Relaxed surfaces of Er3Si5 (P-62m)

Miller indices refer to the conventional cell with roughly a = 6.5 Å, c = 4.1 Å. A slab's termination, or an adsorbate's site, needn't be the most stable one. Unless it was free, the lattice is the bulk crystal's, which may come from another functional.

A (0001) slab with Si8 beyond the crystal's formula (Er12Si28), relaxed in r2SCAN:
40
Lattice="6.5142 0 0 0 11.2829 0 0 0 23.5211" pbc="T T F"
Si 6.421 3.859 7.445
Si 1.033 1.87 7.515
Si 4.147 3.861 7.462
Si 1.073 5.827 7.521
Si 6.345 7.743 7.636
Si 3.309 1.739 7.651
Si 3.321 5.966 7.769
Si 1.317 9.525 7.751
Si 6.295 11.263 7.767
Er 5.333 2.058 9.723
Er 2.056 3.778 9.722
Er 5.459 5.759 9.713
Er 5.336 9.402 9.728
Er 2.169 0.113 9.752
Er 2.056 7.67 9.772
Si 4.725 0.09 11.761
Si 0.863 1.708 11.761
Si 3.224 1.973 11.761
Si 6.447 3.879 11.761
Si 4.088 4.181 11.761
Si 1.425 5.725 11.761
Si 4.085 7.282 11.761
Si 6.447 7.603 11.761
Si 3.216 9.51 11.761
Si 0.833 9.796 11.761
Er 2.056 7.67 13.749
Er 2.169 0.113 13.769
Er 5.333 2.058 13.798
Er 2.056 3.778 13.799
Er 5.459 5.759 13.808
Er 5.336 9.402 13.793
Si 3.321 5.966 15.753
Si 1.317 9.525 15.77
Si 6.295 11.263 15.754
Si 3.309 1.739 15.87
Si 6.345 7.743 15.885
Si 1.033 1.87 16.006
Si 1.073 5.827 16
Si 4.147 3.861 16.059
Si 6.421 3.859 16.076

A (0001) slab with Si5 beyond the crystal's formula (Er9Si20), relaxed in r2SCAN:
29
Lattice="6.5142 0 0 -3.2571 5.6414 0 0 0 27.6416" pbc="T T F"
Si 3.257 1.88 7.471
Si 0 3.761 7.471
Si 4.635 0 7.667
Si 0.94 1.628 7.667
Si -2.317 4.014 7.667
Er 2.281 0 9.709
Er -1.141 1.976 9.709
Er 2.116 3.666 9.709
Si 3.257 1.88 11.74
Si 0 3.761 11.74
Si 4.756 0 11.765
Si 0.879 1.522 11.765
Si -2.378 4.119 11.765
Er 2.313 0 13.821
Er -1.156 2.003 13.821
Er 2.101 3.639 13.821
Si 4.756 0 15.877
Si 0.879 1.522 15.877
Si 3.257 1.88 15.902
Si 0 3.761 15.902
Si -2.378 4.119 15.877
Er 2.281 0 17.932
Er -1.141 1.976 17.932
Er 2.116 3.666 17.932
Si 4.635 0 19.975
Si 0.94 1.628 19.975
Si -2.317 4.014 19.975
Si 3.257 1.88 20.17
Si 0 3.761 20.17

A (0001) slab with Si6 beyond the crystal's formula (Er18Si36), relaxed in r2SCAN:
54
Lattice="6.5142 0 0 0 11.2829 0 0 0 27.6416" pbc="T T F"
Si 3.316 9.413 7.392
Si 4.409 0.15 7.505
Si 1.019 9.458 7.466
Si 3.199 2.099 7.672
Si 0.075 7.388 7.706
Si 4.282 7.381 7.748
Si 0.153 0.273 7.77
Si 4.496 3.904 7.925
Er 2.279 0.088 9.703
Er 5.501 5.728 9.747
Er 2.144 7.715 9.734
Er 5.419 9.439 9.71
Er 5.408 1.957 9.782
Er 2.175 3.696 9.77
Si 0.027 3.838 11.725
Si 1.515 5.721 11.727
Si 0.02 7.606 11.749
Si 3.282 9.477 11.745
Si 4.776 0.055 11.789
Si 0.941 1.629 11.761
Si 3.296 1.943 11.774
Si 4.166 4.164 11.801
Si 4.167 7.263 11.781
Si 0.913 9.818 11.764
Er 2.339 0.065 13.821
Er 5.399 2.084 13.821
Er 2.11 3.722 13.821
Er 5.603 5.713 13.821
Er 2.112 7.724 13.821
Er 5.377 9.339 13.821
Si 4.166 4.164 15.841
Si 4.776 0.055 15.852
Si 0.941 1.629 15.88
Si 3.296 1.943 15.867
Si 0.027 3.838 15.916
Si 1.515 5.721 15.914
Si 4.167 7.263 15.861
Si 0.02 7.606 15.893
Si 3.282 9.477 15.897
Si 0.913 9.818 15.878
Er 2.279 0.088 17.939
Er 5.408 1.957 17.86
Er 2.175 3.696 17.871
Er 5.501 5.728 17.895
Er 2.144 7.715 17.907
Er 5.419 9.439 17.931
Si 4.496 3.904 19.716
Si 0.153 0.273 19.872
Si 0.075 7.388 19.936
Si 4.282 7.381 19.894
Si 3.199 2.099 19.969
Si 4.409 0.15 20.137
Si 3.316 9.413 20.249
Si 1.019 9.458 20.175

A (0001) slab with Er2Si10 beyond the crystal's formula (Er14Si30), relaxed in r2SCAN:
44
Lattice="6.5142 0 0 0 11.2829 0 0 0 27.6416" pbc="T T F"
Er 2.128 0 8.028
Si 3.337 1.987 9.56
Si 6.489 3.857 9.55
Si 6.489 7.426 9.55
Si 3.337 9.295 9.56
Si 4.606 0 9.729
Si 0.943 1.756 9.706
Si 4.194 4.18 9.709
Si 1.436 5.641 9.736
Si 4.194 7.103 9.709
Si 0.943 9.527 9.706
Er 2.293 0 11.756
Er 5.353 2.031 11.795
Er 2.115 3.648 11.775
Er 5.594 5.641 11.826
Er 2.115 7.635 11.775
Er 5.353 9.252 11.795
Si 4.74 0 13.821
Si 0.871 1.505 13.821
Si 3.244 1.871 13.821
Si 0.02 3.753 13.821
Si 4.152 4.093 13.821
Si 1.517 5.641 13.821
Si 4.152 7.19 13.821
Si 0.02 7.53 13.821
Si 3.244 9.411 13.821
Si 0.871 9.778 13.821
Er 5.353 2.031 15.846
Er 5.594 5.641 15.815
Er 5.353 9.252 15.846
Er 2.293 0 15.886
Er 2.115 3.648 15.867
Er 2.115 7.635 15.867
Si 4.606 0 17.912
Si 0.943 1.756 17.935
Si 4.194 4.18 17.932
Si 1.436 5.641 17.905
Si 4.194 7.103 17.932
Si 0.943 9.527 17.935
Si 3.337 1.987 18.081
Si 6.489 3.857 18.091
Si 6.489 7.426 18.091
Si 3.337 9.295 18.081
Er 2.128 0 19.613

A (0001) slab with Si4 beyond the crystal's formula (Er18Si34), relaxed in r2SCAN:
52
Lattice="6.5142 0 0 0 11.2829 0 0 0 27.6416" pbc="T T F"
Si 3.385 9.449 7.455
Si 4.517 0.182 7.631
Si 2.874 1.776 7.589
Si 1.081 9.729 7.564
Si 4.318 7.383 7.744
Si 0.11 7.617 7.693
Si 0.578 0.774 7.754
Er 2.036 3.499 9.68
Er 5.602 5.772 9.714
Er 2.173 7.695 9.737
Er 5.294 1.97 9.751
Er 5.446 9.422 9.77
Er 2.362 11.242 9.882
Si 6.499 3.783 11.691
Si 4.108 4.172 11.68
Si 1.529 5.633 11.682
Si 4.751 0.05 11.817
Si 0.858 1.547 11.778
Si 3.238 1.926 11.788
Si 4.187 7.171 11.769
Si 0.047 7.527 11.762
Si 3.321 9.399 11.795
Si 0.937 9.734 11.804
Er 2.332 0.018 13.821
Er 5.355 2.084 13.821
Er 2.085 3.685 13.821
Er 5.588 5.643 13.821
Er 2.138 7.609 13.821
Er 5.403 9.281 13.821
Si 4.751 0.05 15.825
Si 3.321 9.399 15.846
Si 0.937 9.734 15.837
Si 0.858 1.547 15.864
Si 3.238 1.926 15.854
Si 4.187 7.171 15.873
Si 0.047 7.527 15.88
Si 6.499 3.783 15.951
Si 4.108 4.172 15.962
Si 1.529 5.633 15.96
Er 2.362 11.242 17.76
Er 5.294 1.97 17.89
Er 5.602 5.772 17.927
Er 2.173 7.695 17.904
Er 5.446 9.422 17.872
Er 2.036 3.499 17.961
Si 0.578 0.774 19.888
Si 4.318 7.383 19.898
Si 0.11 7.617 19.948
Si 4.517 0.182 20.011
Si 2.874 1.776 20.052
Si 1.081 9.729 20.078
Si 3.385 9.449 20.186

A (0001) slab with ErSi5 beyond the crystal's formula (Er16Si30), relaxed in r2SCAN:
46
Lattice="6.5142 0 0 0 11.2829 0 0 0 27.6416" pbc="T T F"
Er 5.36 2.008 7.87
Er 2.103 3.634 7.87
Si 6.482 7.587 9.548
Si 3.224 9.337 9.548
Si 1.458 5.763 9.644
Si 4.715 11.161 9.644
Si 0.923 1.587 9.673
Si 3.247 1.782 9.679
Si 6.504 3.859 9.679
Si 4.18 4.054 9.673
Si 4.163 7.201 9.717
Si 0.906 9.724 9.717
Er 5.354 1.999 11.749
Er 2.097 3.642 11.749
Er 5.592 5.653 11.784
Er 2.093 7.654 11.804
Er 5.35 9.27 11.804
Er 2.335 11.271 11.784
Si 4.76 0.009 13.821
Si 0.885 1.532 13.821
Si 3.256 1.885 13.821
Si 6.513 3.756 13.821
Si 4.142 4.109 13.821
Si 1.503 5.632 13.821
Si 4.142 7.174 13.821
Si 0.004 7.52 13.821
Si 3.261 9.404 13.821
Si 0.885 9.75 13.821
Er 2.093 7.654 15.838
Er 5.35 9.27 15.838
Er 5.354 1.999 15.893
Er 2.097 3.642 15.893
Er 5.592 5.653 15.858
Er 2.335 11.271 15.858
Si 4.163 7.201 17.925
Si 0.906 9.724 17.925
Si 0.923 1.587 17.968
Si 3.247 1.782 17.962
Si 6.504 3.859 17.962
Si 4.18 4.054 17.968
Si 1.458 5.763 17.997
Si 4.715 11.161 17.997
Si 6.482 7.587 18.094
Si 3.224 9.337 18.094
Er 5.36 2.008 19.771
Er 2.103 3.634 19.771
